Relaxed surfaces of LiTaO3 (R3c)

Miller indices refer to the conventional cell with roughly a = 5.1 Å, c = 13.7 Å. A slab's termination, or an adsorbate's site, needn't be the most stable one. Unless it was free, the lattice is the bulk crystal's, which may come from another functional.

A (11-20) slab (12 Li, 36 O and 12 Ta atoms), relaxed in r2SCAN+rVV10 with the first 24 atoms held:
60
Lattice="5.457 0 0 0.6588 7.4517 0 0 0 30.9869" pbc="T T F"
O 3.959 4.071 12.567
O 2.172 6.847 12.651
O 4.9 6.847 13.219
O 1.231 4.071 13.303
O 2.697 1.794 13.562
Li 0.546 2.108 14.214
Ta 3.049 3.72 14.214
Li 0.875 5.834 14.214
Ta 3.378 7.446 14.214
O 3.026 5.52 14.866
O 0.901 0.345 15.125
O 4.571 3.121 15.21
O 1.842 3.121 15.777
O 3.63 0.345 15.861
O 5.755 5.52 16.121
Li 3.274 2.108 16.773
Ta 5.778 3.72 16.773
Li 3.604 5.834 16.773
Ta 6.107 7.446 16.773
O 5.425 1.794 17.425
O 3.959 4.071 17.684
O 2.172 6.847 17.768
O 4.9 6.847 18.336
O 1.231 4.071 18.42
O 4.689 3.602 7.729
O 4.974 7.046 8.168
O 2.486 1.827 8.397
Ta 3.343 3.569 8.861
Li 0.536 2.098 9.027
O 2.8 5.501 8.972
Li 0.815 5.973 9.068
Ta 3.494 7.444 9.054
O 0.86 0.273 9.967
O 4.478 3.027 10.236
O 1.777 3.258 10.524
O 3.57 0.294 10.745
O 5.666 5.527 10.983
Li 3.221 2.199 11.606
Ta 0.361 3.724 11.639
Ta 0.682 7.447 11.632
Li 3.723 5.859 11.822
O 5.474 1.78 12.288
O 2.745 1.78 18.699
Li 0.994 5.859 19.165
Ta 3.089 3.724 19.348
Li 0.492 2.199 19.381
Ta 3.41 7.447 19.355
O 2.937 5.527 20.003
O 0.841 0.294 20.242
O 4.505 3.258 20.463
O 1.749 3.027 20.751
O 3.588 0.273 21.019
Li 3.543 5.973 21.919
Ta 0.766 7.444 21.933
Li 3.264 2.098 21.96
O 5.528 5.501 22.015
Ta 0.614 3.569 22.126
O 5.215 1.827 22.59
O 2.245 7.046 22.819
O 1.96 3.602 23.258
